Relaxed structures: AgHgInTe3

The Ag and In atoms of AgHgInTe3 were arranged in different patterns on the sites that they share. All patterns used one cell of 12 atoms with 4 of these sites, and the atoms and the lattice relaxed.

AgHgInTe3 (P1), Cm order with 71% unlike pairs, relaxed in r2SCAN (VASP):
12
Lattice="-4.8327 2.2998 -5.9088 -7.6335 -2.2998 0.0058 -2.8017 4.6025 5.9165" pbc="T T T"
In -8.376 0.001 -3.839
Te -11.165 0.001 -3.488
Hg -4.275 0 -1.988
Hg -11.909 2.301 -1.981
Te -7.025 -0.001 -1.408
Te -7.026 4.6 -1.407
Ag -7.687 2.3 -0.031
Te -2.809 0.002 0.524
Te -10.443 2.303 0.53
In -3.544 2.302 2.071
Te -6.332 2.302 2.422
Ag -2.855 4.601 5.879

AgHgInTe3 (P1), Cm order with 71% unlike pairs, relaxed in PBEsol (VASP):
12
Lattice="-4.79 2.2815 -5.8425 -7.5568 -2.2819 -0.0021 -2.7672 4.5657 5.842" pbc="T T T"
In -8.3 0.001 -3.802
Te -11.082 0 -3.468
Hg -4.226 -0.001 -1.96
Hg -11.783 2.282 -1.961
Te -6.958 0 -1.373
Te -6.958 4.564 -1.373
Ag -7.608 2.281 -0.045
Te -2.758 0.001 0.499
Te -10.315 2.284 0.498
In -3.51 2.284 2.041
Te -6.292 2.283 2.375
Ag -2.818 4.565 5.799

AgHgInTe3 (Cc), relaxed in PBEsol (VASP):
{"group": "Cc", "cell": {"a": 7.884, "b": 13.706, "c": 7.901, "beta": 109.29}, "sites": [["Ag", "4a", 0.0832, 0.0838, 0.495], ["Hg", "4a", 0.0866, 0.2474, 0.9978], ["In", "4a", 0.1019, 0.4168, 0.5077], ["Te", "4a", 0.4558, 0.0826, 0.6259], ["Te", "4a", 0.467, 0.2519, 0.1201], ["Te", "4a", 0.4746, 0.4209, 0.6301]]}

AgHgInTe3 (Cm), Cm order with 57% unlike pairs, relaxed in r2SCAN (VASP):
{"group": "Cm", "cell": {"a": 7.987, "b": 13.828, "c": 8.007, "beta": 109.59}, "sites": [["Ag", "4b", 0.337, 0.3296, 0.0049], ["Hg", "2a", 0.3387, 0.5, 0.4688], ["Hg", "2a", 0.3692, 0, 0.0643], ["In", "4b", 0.334, 0.1666, 0.4852], ["Te", "2a", 0.2233, 0.5, 0.1051], ["Te", "2a", 0.2251, 0, 0.6392], ["Te", "4b", 0.2037, 0.1693, 0.118], ["Te", "4b", 0.2162, 0.3324, 0.6297]]}

AgHgInTe3 (Cm), Cm order with 57% unlike pairs, relaxed in PBEsol (VASP):
{"group": "Cm", "cell": {"a": 7.92, "b": 13.689, "c": 7.898, "beta": 109.65}, "sites": [["Ag", "4b", 0.3402, 0.3304, 0.0081], ["Hg", "2a", 0.3328, 0.5, 0.4734], ["Hg", "2a", 0.3655, 0, 0.0492], ["In", "4b", 0.3346, 0.1667, 0.4852], ["Te", "2a", 0.2212, 0, 0.6395], ["Te", "2a", 0.225, 0.5, 0.1064], ["Te", "4b", 0.2038, 0.1697, 0.1139], ["Te", "4b", 0.2181, 0.3329, 0.635]]}
